Relaxed structures from a DFT study of Cu on Si's site at the C core of the basal 90° Shockley partial in SiC (P63mc)

They can include metastable forms and reference structures, such as a clean host or a free molecule. Learned potentials proposed many of the starting structures, and made any amorphous part.

The defect in the dipole's cell (C448CuSi447, net moment 1 μB), relaxed in r2SCAN:
896
Lattice="19.5527 -20.1928 -1.5565 17.7566 20.1928 1.5522 0 0 12.3107" pbc="T T T"
C 8.898 -5.502 -0.064
C 17.577 -17.965 -0.011
Si 19.367 -17.341 -0.006
C 19.452 -15.448 -0.007
Si 15.937 -14.797 -0.009
Si 21.24 -14.821 -0.007
C 15.969 -12.907 -0.01
C 21.282 -12.919 -0.009
Si 14.204 -12.279 -0.011
Si 19.511 -12.287 -0.009
Si 24.849 -12.302 -0.015
C 14.205 -10.406 -0.013
C 19.52 -10.396 -0.01
C 24.863 -10.392 -0.011
Si 12.429 -9.796 -0.015
Si 17.742 -9.768 -0.011
Si 23.082 -9.751 -0.01
Si 28.432 -9.757 -0.013
C 12.414 -7.924 -0.021
C 17.722 -7.876 -0.011
C 23.076 -7.841 -0.008
C 28.443 -7.828 -0.007
Si 8.886 -7.353 -0.035
Si 14.176 -7.295 -0.015
Si 19.491 -7.241 -0.01
Si 24.858 -7.195 -0.007
Si 30.236 -7.204 -0.015
C 14.14 -5.423 -0.014
C 19.438 -5.352 -0.009
C 24.83 -5.283 -0.002
C 30.263 -5.287 -0.019
Si 10.656 -4.9 -0.027
Si 5.419 -4.804 -0.021
Si 15.88 -4.756 -0.009
Si 21.203 -4.705 -0.009
Si 32.084 -4.689 -0.01
Si 26.62 -4.616 0.032
C 10.685 -3.075 -0.024
C 5.507 -2.913 -0.015
C 15.782 -2.865 -0.004
C 21.087 -2.81 -0.012
C 32.166 -2.783 -0.015
Si 13.996 -2.271 0
Si 3.801 -2.233 0.014
Si 19.267 -2.199 -0.007
Si 24.641 -2.114 0.012
Si 30.377 -2.107 -0.027
C 13.763 -0.383 0.019
C 19.053 -0.314 -0.005
C 36.014 -0.303 -0.003
C 26.564 -2.682 0.092
C 4.068 -0.341 0.076
Si 11.937 0.181 0.067
Si 5.941 0.257 0.124
Si 27.168 0.538 0.372
Cu 9.432 0.323 1.293
C 8.109 -2.996 1.356
Si 25.076 0.536 1.404
C 20.228 -17.978 1.537
Si 22.034 -17.357 1.542
C 22.115 -15.462 1.535
C 16.804 -15.434 1.529
Si 18.582 -14.808 1.53
Si 23.914 -14.842 1.529
C 13.324 -12.885 1.529
C 18.622 -12.913 1.529
C 23.951 -12.931 1.527
Si 16.856 -12.284 1.528
Si 22.176 -12.291 1.529
C 11.548 -10.414 1.526
C 16.86 -10.401 1.527
C 22.189 -10.391 1.529
C 27.538 -10.402 1.526
Si 9.772 -9.809 1.523
Si 15.085 -9.782 1.527
Si 20.408 -9.761 1.529
Si 25.759 -9.749 1.528
C 9.766 -7.945 1.51
C 15.066 -7.901 1.525
C 20.392 -7.861 1.53
C 25.762 -7.827 1.531
Si 11.534 -7.333 1.524
Si 16.826 -7.261 1.528
Si 22.167 -7.223 1.53
Si 27.55 -7.184 1.536
C 11.517 -5.475 1.526
C 6.271 -5.442 1.515
C 16.777 -5.376 1.53
C 22.12 -5.329 1.531
C 27.558 -5.265 1.548
Si 8.048 -4.859 1.454
Si 13.257 -4.811 1.527
Si 18.529 -4.728 1.53
Si 23.893 -4.673 1.534
Si 29.386 -4.654 1.534
C 2.897 -2.866 1.542
C 13.196 -2.935 1.539
C 18.415 -2.835 1.532
C 23.775 -2.78 1.536
C 29.456 -2.758 1.534
Si 11.429 -2.367 1.522
Si 6.404 -2.346 1.522
Si 16.612 -2.221 1.538
Si 21.938 -2.174 1.532
Si 33.12 -2.173 1.529
C 21.69 -0.292 1.529
C 33.362 -0.281 1.502
Si 19.89 0.328 1.538
Si 35.163 0.336 1.526
Si 29.926 0.394 1.525
C 8.851 2.204 1.47
C 14.368 2.166 1.547
C 19.72 2.22 1.54
Si 10.689 2.731 1.531
Si 16.141 2.815 1.543
Si 21.464 2.865 1.539
Si 31.856 2.893 1.545
C 5.241 4.707 1.542
C 10.669 4.654 1.535
C 16.058 4.707 1.542
C 21.391 4.75 1.545
C 31.919 4.778 1.544
Si 7.049 5.324 1.516
Si 12.453 5.305 1.541
Si 17.83 5.352 1.542
Si 28.423 5.457 1.549
C 7.072 7.243 1.531
C 12.437 7.221 1.542
C 17.793 7.249 1.543
C 23.116 7.284 1.547
C 28.423 7.321 1.543
Si 10.65 7.855 1.54
Si 16.007 7.866 1.543
Si 21.339 7.889 1.544
Si 26.649 7.915 1.548
C 10.656 9.774 1.544
C 16.005 9.762 1.545
C 21.329 9.768 1.543
C 26.643 9.776 1.538
Si 14.228 10.401 1.545
Si 19.558 10.397 1.544
Si 24.868 10.385 1.54
C 14.253 12.308 1.548
C 19.576 12.289 1.545
C 24.869 12.254 1.535
Si 16.042 12.929 1.548
Si 21.352 12.903 1.542
C 21.398 14.787 1.544
Si 27.662 -2.092 1.608
C 11.172 -0.55 1.583
C 1.351 -0.314 1.553
C 16.384 -0.336 1.552
Si 3.157 0.309 1.57
Si 14.555 0.273 1.575
C 3.346 2.2 1.557
C 30.081 2.288 1.559
C 24.907 2.387 1.551
Si 5.17 2.808 1.555
Si 26.659 2.991 1.603
C 26.661 4.847 1.574
Si 23.142 5.405 1.551
C 16.1 14.824 1.551
Si 17.896 15.451 1.551
C 18.01 17.348 1.557
Si 16.26 17.995 1.554
C 28.155 -0.239 1.738
C 6.803 -0.503 1.787
C 8.211 -0.486 2.561
Si 8.845 -2.334 2.902
Si 8.884 -7.34 3.043
C 8.883 -5.479 3.017
Si 24.682 -2.118 3.044
C 24.408 -0.236 3.001
C 30.82 -0.249 3.016
Si 22.551 0.361 3.048
Si 7.909 2.773 2.996
C 17.573 -17.965 3.068
Si 19.363 -17.34 3.073
C 19.449 -15.448 3.071
Si 15.947 -14.784 3.069
Si 21.237 -14.82 3.071
C 15.976 -12.9 3.068
C 21.28 -12.918 3.068
Si 14.207 -12.281 3.069
Si 19.509 -12.287 3.069
Si 24.85 -12.301 3.065
C 14.207 -10.409 3.067
C 19.52 -10.396 3.068
C 24.864 -10.391 3.067
Si 12.432 -9.8 3.064
Si 17.742 -9.769 3.067
Si 23.082 -9.751 3.068
Si 28.432 -9.755 3.068
C 12.421 -7.933 3.059
C 17.721 -7.877 3.067
C 23.076 -7.841 3.069
C 28.443 -7.827 3.076
Si 14.178 -7.294 3.064
Si 19.49 -7.242 3.068
Si 24.859 -7.196 3.07
Si 30.236 -7.204 3.077
C 14.141 -5.421 3.065
C 19.437 -5.353 3.07
C 24.833 -5.286 3.07
C 30.265 -5.287 3.086
Si 5.419 -4.808 3.063
Si 10.626 -4.846 3.05
Si 15.879 -4.753 3.069
Si 21.201 -4.707 3.07
Si 32.09 -4.696 3.076
Si 26.623 -4.618 3.077
C 10.59 -2.961 3.059
C 5.512 -2.925 3.067
C 15.777 -2.86 3.076
C 21.081 -2.815 3.07
C 32.185 -2.802 3.08
C 26.572 -2.686 3.079
Si 13.986 -2.26 3.08
Si 3.796 -2.241 3.079
Si 19.264 -2.2 3.072
Si 30.414 -2.111 3.071
C 13.693 -0.379 3.13
C 3.987 -0.342 3.109
C 19.042 -0.316 3.069
C 36.004 -0.302 3.077
Si 0.506 0.323 3.095
Si 17.24 0.308 3.08
Si 32.564 0.36 3.054
C 11.636 2.095 3.081
C 6.051 2.155 3.086
C 17.063 2.201 3.078
C 22.35 2.248 3.08
C 32.709 2.254 3.078
C 27.524 2.377 3.149
Si 13.431 2.767 3.085
Si 18.818 2.842 3.076
Si 24.067 2.93 3.101
Si 34.483 2.87 3.079
Si 29.274 2.998 3.094
C 7.933 4.683 3.053
C 13.364 4.671 3.08
C 18.735 4.729 3.08
C 24.026 4.802 3.101
C 29.297 4.85 3.083
Si 9.746 5.286 3.071
Si 15.146 5.328 3.082
Si 20.495 5.374 3.082
Si 25.779 5.445 3.107
Si 31.068 5.434 3.083
C 9.754 7.215 3.079
C 15.116 7.234 3.082
C 20.459 7.263 3.082
C 25.767 7.311 3.091
Si 7.973 7.871 3.075
Si 13.328 7.857 3.082
Si 18.679 7.878 3.081
Si 23.991 7.905 3.086
Si 29.308 7.916 3.082
C 13.33 9.766 3.084
C 18.671 9.766 3.082
C 23.983 9.772 3.079
Si 11.552 10.42 3.083
Si 16.898 10.398 3.083
Si 22.212 10.394 3.081
C 11.57 12.345 3.087
C 16.921 12.297 3.085
C 22.223 12.277 3.08
Si 18.703 12.919 3.085
Si 23.997 12.877 3.073
Si 13.368 12.951 3.085
C 18.759 14.81 3.088
C 13.415 14.852 3.087
Si 20.545 15.432 3.085
Si 15.225 15.467 3.089
C 15.332 17.366 3.09
Si 18.918 17.982 3.096
Si 11.787 0.183 3.16
Si 5.776 0.27 3.162
Si 27.874 0.564 3.444
Si 8.328 0.264 4.337
C 8.067 -2.994 4.489
Si 29.969 0.539 4.474
C 8.775 2.113 4.523
C 20.227 -17.977 4.612
Si 22.031 -17.355 4.618
C 22.114 -15.46 4.61
C 16.802 -15.436 4.608
Si 18.581 -14.81 4.61
Si 23.912 -14.841 4.606
C 13.32 -12.892 4.608
C 18.621 -12.914 4.608
C 23.949 -12.931 4.604
Si 16.855 -12.284 4.608
Si 22.175 -12.291 4.607
C 11.549 -10.414 4.603
C 16.86 -10.401 4.607
C 22.189 -10.391 4.607
C 27.538 -10.402 4.604
Si 9.773 -9.809 4.598
Si 15.085 -9.78 4.605
Si 20.408 -9.76 4.607
Si 25.759 -9.748 4.606
C 9.767 -7.946 4.583
C 15.066 -7.898 4.604
C 20.394 -7.859 4.607
C 25.761 -7.825 4.61
Si 11.532 -7.33 4.589
Si 16.826 -7.26 4.606
Si 22.17 -7.22 4.608
Si 27.545 -7.175 4.615
C 6.263 -5.455 4.595
C 11.514 -5.468 4.582
C 16.776 -5.376 4.608
C 22.127 -5.323 4.608
C 27.536 -5.241 4.627
Si 8.028 -4.86 4.552
Si 13.255 -4.807 4.601
Si 18.529 -4.728 4.609
Si 23.904 -4.666 4.607
Si 29.341 -4.603 4.611
C 2.9 -2.861 4.62
C 13.19 -2.927 4.61
C 18.415 -2.835 4.611
C 23.81 -2.764 4.599
C 29.339 -2.629 4.607
Si 11.424 -2.375 4.622
Si 6.384 -2.289 4.611
Si 16.615 -2.22 4.613
Si 21.95 -2.171 4.601
Si 33.131 -2.174 4.611
C 1.364 -0.315 4.641
C 16.403 -0.335 4.618
C 21.691 -0.292 4.578
C 33.363 -0.282 4.608
Si 14.589 0.281 4.629
Si 19.889 0.328 4.598
Si 35.161 0.337 4.619
Si 25.116 0.388 4.6
C 3.36 2.194 4.642
C 14.387 2.174 4.617
C 19.715 2.22 4.614
C 24.954 2.286 4.632
C 30.139 2.39 4.623
Si 10.671 2.683 4.599
Si 5.188 2.798 4.642
Si 16.152 2.821 4.617
Si 21.457 2.866 4.616
Si 31.889 2.935 4.619
C 10.647 4.62 4.612
C 5.247 4.701 4.627
C 16.065 4.711 4.619
C 21.388 4.752 4.62
C 26.659 4.833 4.649
C 31.938 4.807 4.62
Si 7.052 5.32 4.604
Si 12.444 5.293 4.617
Si 17.834 5.355 4.619
Si 23.136 5.417 4.627
Si 28.423 5.446 4.632
C 7.073 7.241 4.615
C 12.431 7.215 4.619
C 17.795 7.251 4.62
C 23.112 7.292 4.624
C 28.423 7.314 4.623
Si 10.649 7.858 4.617
Si 16.009 7.868 4.62
Si 21.337 7.892 4.621
Si 26.649 7.914 4.626
C 10.656 9.776 4.621
C 16.006 9.764 4.621
C 21.327 9.77 4.62
C 26.643 9.774 4.616
Si 14.229 10.404 4.622
Si 19.557 10.398 4.621
Si 24.868 10.386 4.617
C 14.253 12.312 4.624
C 19.575 12.289 4.623
C 24.869 12.257 4.611
Si 16.042 12.93 4.624
Si 21.351 12.902 4.62
C 16.099 14.825 4.626
C 21.397 14.785 4.621
Si 17.896 15.452 4.627
C 18.009 17.351 4.633
Si 16.257 17.995 4.631
Si 27.38 -2.063 4.674
C 6.587 -0.39 4.708
Si 3.182 0.303 4.669
Si 26.665 2.973 4.676
C 11.021 -0.544 4.824
C 26.892 -0.231 4.799
C 9.486 -0.547 5.509
Si 8.98 -2.379 5.969
C 17.577 -17.966 6.144
C 19.451 -15.449 6.149
Si 15.937 -14.797 6.146
Si 21.238 -14.821 6.149
C 15.969 -12.907 6.146
C 21.281 -12.919 6.146
Si 14.204 -12.279 6.145
Si 19.51 -12.287 6.146
Si 24.849 -12.303 6.141
C 14.205 -10.407 6.143
C 19.52 -10.396 6.145
C 24.864 -10.393 6.145
Si 12.43 -9.796 6.141
Si 17.743 -9.768 6.145
Si 23.083 -9.752 6.146
Si 28.433 -9.755 6.143
C 12.415 -7.923 6.135
C 17.723 -7.876 6.144
C 23.076 -7.842 6.147
C 28.443 -7.827 6.149
Si 8.885 -7.352 6.119
Si 14.175 -7.289 6.142
Si 19.491 -7.241 6.146
Si 24.858 -7.195 6.149
Si 30.236 -7.203 6.141
C 8.893 -5.501 6.089
C 14.136 -5.413 6.144
C 19.44 -5.352 6.146
C 30.263 -5.287 6.136
Si 10.649 -4.89 6.132
Si 5.413 -4.809 6.133
Si 15.879 -4.753 6.146
Si 21.203 -4.705 6.146
Si 32.084 -4.689 6.145
C 10.656 -3.059 6.141
C 5.495 -2.924 6.135
C 21.088 -2.81 6.143
C 32.166 -2.783 6.141
Si 19.269 -2.198 6.147
Si 30.377 -2.107 6.128
C 19.056 -0.313 6.149
C 24.231 -0.26 6.103
C 30.643 -0.216 6.081
Si 22.486 0.352 6.128
Si 32.497 0.37 6.126
C 11.681 2.119 6.139
Si 7.943 2.744 6.108
Si 13.459 2.791 6.149
C 7.949 4.661 6.138
Si 9.754 5.287 6.149
Si 19.366 -17.341 6.15
C 24.83 -5.283 6.153
Si 26.62 -4.616 6.188
C 15.78 -2.862 6.152
C 26.564 -2.682 6.248
Si 13.995 -2.259 6.152
Si 3.794 -2.235 6.167
Si 24.641 -2.114 6.167
C 13.785 -0.372 6.174
C 4.05 -0.341 6.231
C 36.015 -0.303 6.152
Si 11.991 0.224 6.208
Si 0.502 0.324 6.17
Si 17.241 0.309 6.159
C 6.089 2.151 6.195
C 17.062 2.202 6.159
C 22.341 2.247 6.151
C 32.697 2.255 6.157
C 27.511 2.354 6.228
Si 18.819 2.84 6.156
Si 24.061 2.935 6.154
Si 29.265 2.946 6.177
Si 34.479 2.867 6.16
C 13.376 4.686 6.156
C 18.736 4.729 6.159
C 24.023 4.804 6.159
C 29.29 4.818 6.169
Si 15.154 5.336 6.156
Si 20.496 5.373 6.16
Si 25.779 5.442 6.181
Si 31.061 5.423 6.161
C 9.755 7.215 6.155
C 15.12 7.239 6.159
C 20.46 7.263 6.16
C 25.766 7.31 6.167
Si 7.975 7.873 6.153
Si 13.331 7.859 6.157
Si 18.68 7.878 6.16
Si 23.991 7.904 6.163
Si 29.308 7.917 6.16
C 13.332 9.765 6.159
C 18.671 9.766 6.16
C 23.983 9.772 6.157
Si 11.555 10.416 6.161
Si 16.897 10.399 6.161
Si 22.211 10.392 6.159
C 11.576 12.334 6.165
C 16.92 12.298 6.163
C 22.22 12.273 6.158
Si 13.371 12.949 6.166
Si 18.702 12.92 6.162
Si 23.994 12.87 6.152
C 13.421 14.848 6.169
C 18.759 14.811 6.164
Si 20.545 15.434 6.163
Si 15.228 15.466 6.167
C 15.339 17.364 6.171
Si 18.919 17.982 6.175
Si 5.919 0.254 6.292
Si 27.167 0.537 6.527
Si 9.412 0.214 7.344
C 8.077 -3.021 7.516
Si 8.034 -4.872 7.611
Si 25.076 0.536 7.559
C 8.965 2.106 7.577
C 20.228 -17.979 7.692
Si 22.034 -17.358 7.697
C 22.114 -15.463 7.689
C 16.804 -15.434 7.685
Si 18.581 -14.808 7.686
Si 23.913 -14.845 7.684
C 13.324 -12.885 7.684
C 18.622 -12.913 7.685
C 23.949 -12.934 7.682
Si 16.855 -12.284 7.683
Si 22.175 -12.292 7.684
C 11.548 -10.414 7.681
C 16.86 -10.401 7.682
C 22.19 -10.391 7.685
C 27.539 -10.402 7.681
Si 9.772 -9.808 7.678
Si 15.085 -9.782 7.681
Si 20.408 -9.761 7.685
Si 25.76 -9.749 7.683
C 9.766 -7.943 7.665
C 15.067 -7.9 7.678
C 20.392 -7.861 7.685
C 25.763 -7.827 7.687
Si 11.533 -7.33 7.678
Si 16.827 -7.26 7.682
Si 22.168 -7.223 7.686
Si 27.55 -7.184 7.692
C 6.261 -5.452 7.67
C 11.515 -5.47 7.678
C 16.778 -5.376 7.683
C 22.12 -5.329 7.686
C 27.558 -5.265 7.703
Si 13.248 -4.794 7.68
Si 18.531 -4.728 7.685
Si 23.893 -4.674 7.689
Si 29.386 -4.654 7.689
C 2.895 -2.868 7.699
C 13.175 -2.904 7.69
C 18.418 -2.835 7.686
C 23.776 -2.78 7.691
C 29.456 -2.758 7.69
Si 6.376 -2.355 7.679
Si 11.404 -2.317 7.672
Si 16.617 -2.219 7.69
Si 21.939 -2.174 7.687
Si 33.12 -2.174 7.684
C 11.159 -0.426 7.73
C 1.347 -0.315 7.711
C 16.397 -0.334 7.705
C 21.69 -0.292 7.685
C 33.363 -0.281 7.658
Si 3.152 0.306 7.73
Si 14.58 0.281 7.725
Si 19.89 0.328 7.693
Si 35.163 0.336 7.682
Si 29.926 0.394 7.68
C 3.349 2.198 7.714
C 14.378 2.175 7.702
C 19.719 2.22 7.696
C 30.081 2.287 7.715
C 24.907 2.387 7.707
Si 5.176 2.805 7.71
Si 10.751 2.76 7.672
Si 16.149 2.82 7.698
Si 21.463 2.866 7.694
Si 31.856 2.892 7.701
C 5.243 4.705 7.7
C 10.684 4.663 7.689
C 16.063 4.711 7.697
C 21.391 4.75 7.7
C 26.661 4.846 7.729
C 31.919 4.778 7.7
Si 7.051 5.318 7.674
Si 12.465 5.316 7.696
Si 17.833 5.355 7.697
Si 23.142 5.405 7.706
Si 28.423 5.457 7.704
C 7.073 7.238 7.689
C 12.441 7.227 7.697
C 17.795 7.25 7.698
C 23.116 7.284 7.702
C 28.423 7.321 7.698
Si 10.652 7.856 7.696
Si 16.009 7.869 7.699
Si 21.339 7.888 7.7
Si 26.648 7.915 7.703
C 10.657 9.775 7.7
C 16.006 9.764 7.7
C 21.328 9.767 7.698
C 26.643 9.776 7.693
Si 14.228 10.402 7.701
Si 19.557 10.397 7.699
Si 24.867 10.385 7.695
C 14.253 12.309 7.703
C 19.574 12.288 7.7
C 24.867 12.253 7.689
Si 16.042 12.929 7.703
Si 21.349 12.901 7.698
C 16.1 14.824 7.706
C 21.394 14.783 7.698
Si 17.897 15.451 7.706
C 18.011 17.348 7.712
Si 16.261 17.994 7.709
Si 27.662 -2.092 7.764
Si 26.659 2.991 7.758
C 6.733 -0.516 7.906
C 28.155 -0.239 7.893
C 8.252 -0.513 8.584
Si 8.817 -2.344 9.06
Si 7.938 2.728 9.14
C 17.573 -17.965 9.224
Si 19.363 -17.34 9.228
C 19.449 -15.447 9.226
Si 15.947 -14.784 9.224
Si 21.237 -14.82 9.226
C 15.976 -12.9 9.224
C 21.28 -12.918 9.223
Si 14.207 -12.281 9.224
Si 19.509 -12.287 9.224
Si 24.851 -12.304 9.217
C 14.207 -10.409 9.221
C 19.52 -10.396 9.224
C 24.865 -10.393 9.222
Si 12.432 -9.8 9.218
Si 17.742 -9.769 9.222
Si 23.083 -9.752 9.223
Si 28.432 -9.756 9.223
C 12.421 -7.933 9.211
C 17.722 -7.877 9.222
C 23.077 -7.842 9.224
C 28.443 -7.827 9.231
Si 8.884 -7.34 9.199
Si 14.178 -7.293 9.214
Si 19.49 -7.242 9.223
Si 24.859 -7.196 9.225
Si 30.236 -7.204 9.233
C 8.882 -5.479 9.173
C 14.142 -5.417 9.212
C 19.437 -5.353 9.225
C 24.833 -5.286 9.225
C 30.265 -5.287 9.241
Si 5.416 -4.814 9.221
Si 10.624 -4.839 9.196
Si 15.881 -4.752 9.221
Si 21.201 -4.707 9.225
Si 32.09 -4.697 9.231
Si 26.623 -4.618 9.232
C 5.506 -2.935 9.231
C 10.584 -2.948 9.199
C 15.782 -2.859 9.225
C 21.081 -2.815 9.225
C 32.185 -2.802 9.235
C 26.572 -2.686 9.235
Si 13.995 -2.256 9.228
Si 3.793 -2.245 9.24
Si 19.265 -2.2 9.227
Si 24.682 -2.118 9.2
Si 30.414 -2.111 9.227
C 19.043 -0.316 9.226
C 36.003 -0.302 9.234
C 24.407 -0.236 9.156
C 30.82 -0.249 9.171
Si 17.243 0.309 9.238
Si 22.551 0.361 9.204
Si 32.564 0.36 9.209
C 6.065 2.135 9.232
C 11.659 2.115 9.24
C 17.062 2.202 9.237
C 22.35 2.248 9.236
C 32.708 2.254 9.234
Si 13.448 2.78 9.244
Si 18.818 2.842 9.234
Si 34.483 2.87 9.234
Si 29.274 2.998 9.249
C 7.948 4.649 9.19
C 13.372 4.679 9.236
C 18.735 4.73 9.236
C 29.297 4.85 9.239
Si 9.755 5.281 9.225
Si 15.151 5.333 9.238
Si 20.495 5.374 9.238
Si 31.067 5.434 9.238
C 9.754 7.211 9.233
C 15.118 7.237 9.238
C 20.46 7.263 9.238
C 25.767 7.311 9.246
Si 7.975 7.87 9.229
Si 13.329 7.859 9.239
Si 18.679 7.878 9.238
Si 23.991 7.905 9.241
Si 29.308 7.916 9.238
C 13.331 9.767 9.24
C 18.671 9.765 9.238
C 23.983 9.772 9.235
Si 11.552 10.42 9.239
Si 16.897 10.398 9.239
Si 22.211 10.392 9.236
C 11.57 12.345 9.242
C 16.921 12.297 9.241
C 22.219 12.273 9.236
Si 18.702 12.919 9.24
Si 23.993 12.871 9.228
Si 13.368 12.951 9.241
C 18.758 14.809 9.243
C 13.415 14.852 9.242
Si 20.544 15.43 9.241
Si 15.226 15.467 9.244
C 15.333 17.366 9.246
C 13.72 -0.373 9.275
C 3.977 -0.347 9.273
Si 5.768 0.243 9.308
Si 11.862 0.213 9.303
Si 0.505 0.322 9.253
C 27.524 2.377 9.304
Si 24.066 2.93 9.256
C 24.026 4.802 9.256
Si 25.779 5.445 9.263
Si 18.916 17.981 9.253
Si 27.874 0.564 9.599
Si 8.346 0.233 10.385
Si 29.969 0.539 10.629
C 9.767 -7.946 10.738
Si 11.533 -7.33 10.741
C 11.517 -5.468 10.729
Si 8.033 -4.862 10.712
C 8.075 -2.996 10.656
C 21.691 -0.292 10.734
C 8.787 2.087 10.682
Si 7.055 5.308 10.748
C 20.227 -17.977 10.766
Si 22.032 -17.355 10.771
C 22.115 -15.46 10.763
C 16.802 -15.436 10.764
Si 18.581 -14.81 10.765
Si 23.914 -14.843 10.758
C 13.321 -12.892 10.763
C 18.622 -12.914 10.764
C 23.95 -12.932 10.756
Si 16.856 -12.284 10.763
Si 22.176 -12.292 10.761
C 11.549 -10.414 10.757
C 16.86 -10.401 10.762
C 22.19 -10.391 10.762
C 27.538 -10.404 10.758
Si 9.773 -9.809 10.753
Si 15.085 -9.781 10.759
Si 20.408 -9.76 10.762
Si 25.759 -9.749 10.761
C 15.066 -7.899 10.756
C 20.394 -7.86 10.762
C 25.761 -7.826 10.765
Si 16.826 -7.261 10.76
Si 22.17 -7.221 10.763
Si 27.545 -7.175 10.77
C 6.266 -5.455 10.753
C 16.776 -5.376 10.761
C 22.127 -5.323 10.764
C 27.536 -5.241 10.782
Si 13.263 -4.817 10.752
Si 18.529 -4.728 10.763
Si 23.904 -4.667 10.763
Si 29.341 -4.603 10.766
C 2.9 -2.862 10.78
C 13.213 -2.942 10.756
C 18.414 -2.836 10.766
C 23.81 -2.764 10.754
C 29.339 -2.629 10.762
Si 11.457 -2.407 10.759
Si 6.394 -2.294 10.766
Si 16.615 -2.221 10.768
Si 21.95 -2.172 10.757
Si 33.131 -2.175 10.766
Si 27.38 -2.063 10.83
C 1.364 -0.315 10.801
C 16.401 -0.336 10.777
C 33.362 -0.282 10.764
Si 3.182 0.303 10.827
Si 14.587 0.279 10.791
Si 19.888 0.327 10.756
Si 35.16 0.337 10.775
Si 25.116 0.388 10.755
C 3.361 2.193 10.794
C 14.383 2.172 10.781
C 19.715 2.22 10.771
C 24.954 2.286 10.788
C 30.139 2.39 10.778
Si 10.672 2.676 10.759
Si 5.192 2.787 10.789
Si 16.15 2.819 10.777
Si 21.457 2.865 10.772
Si 31.889 2.935 10.775
Si 26.665 2.973 10.831
C 10.647 4.615 10.769
C 5.249 4.693 10.776
C 16.063 4.71 10.776
C 21.388 4.751 10.776
C 26.659 4.833 10.805
C 31.938 4.807 10.776
Si 12.443 5.29 10.774
Si 17.833 5.354 10.776
Si 23.136 5.417 10.783
Si 28.423 5.446 10.787
C 7.074 7.234 10.761
C 12.431 7.213 10.775
C 17.795 7.25 10.776
C 23.112 7.292 10.78
C 28.423 7.314 10.779
Si 10.649 7.855 10.773
Si 16.009 7.867 10.777
Si 21.336 7.891 10.777
Si 26.649 7.914 10.782
C 10.656 9.774 10.776
C 16.006 9.764 10.778
C 21.327 9.769 10.776
C 26.643 9.774 10.771
Si 14.229 10.403 10.778
Si 19.556 10.397 10.777
Si 24.868 10.386 10.772
C 14.253 12.311 10.78
C 19.574 12.288 10.778
C 24.869 12.257 10.767
Si 16.042 12.93 10.78
Si 21.349 12.9 10.776
C 16.099 14.825 10.782
C 21.394 14.782 10.778
Si 17.896 15.452 10.783
C 18.009 17.35 10.79
Si 16.257 17.995 10.787
C 11.075 -0.571 10.89
C 6.624 -0.399 10.853
C 26.892 -0.232 10.955
C 9.615 -0.667 11.33
Si 9.03 -2.358 12.117
C 30.643 -0.216 12.236
C 24.231 -0.26 12.259
Si 0.501 0.324 12.326
Si 17.236 0.307 12.318
Si 22.487 0.352 12.284
Si 32.497 0.37 12.282
C 6.078 2.146 12.348
C 11.647 2.087 12.306
C 17.06 2.2 12.316
C 22.341 2.247 12.306
C 32.697 2.256 12.312
Si 7.923 2.738 12.274
Si 13.438 2.774 12.313
Si 18.818 2.839 12.313
Si 24.061 2.935 12.31
Si 29.265 2.946 12.332
Si 34.479 2.867 12.316
C 7.939 4.667 12.279
C 13.365 4.673 12.313
C 18.734 4.727 12.315
C 24.024 4.804 12.314
C 29.29 4.818 12.325
Si 9.746 5.282 12.304
Si 15.147 5.329 12.313
Si 20.495 5.373 12.316
Si 25.779 5.443 12.336
Si 31.061 5.423 12.316
C 9.754 7.213 12.31
C 15.117 7.234 12.314
C 20.46 7.262 12.316
C 25.767 7.31 12.323
Si 7.974 7.869 12.305
Si 13.328 7.855 12.313
Si 18.679 7.877 12.316
Si 23.991 7.904 12.318
Si 29.308 7.917 12.315
C 13.332 9.763 12.315
C 18.671 9.765 12.316
C 23.983 9.772 12.313
Si 11.554 10.415 12.316
Si 16.897 10.398 12.317
Si 22.212 10.393 12.314
C 11.575 12.333 12.32
C 16.921 12.298 12.319
C 22.221 12.274 12.313
Si 13.37 12.948 12.321
Si 18.702 12.92 12.318
Si 23.995 12.87 12.308
C 13.42 14.848 12.324
C 18.759 14.811 12.321
Si 20.545 15.433 12.32
Si 15.228 15.466 12.323
C 15.339 17.364 12.327
Si 18.919 17.981 12.333
C 27.512 2.354 12.383
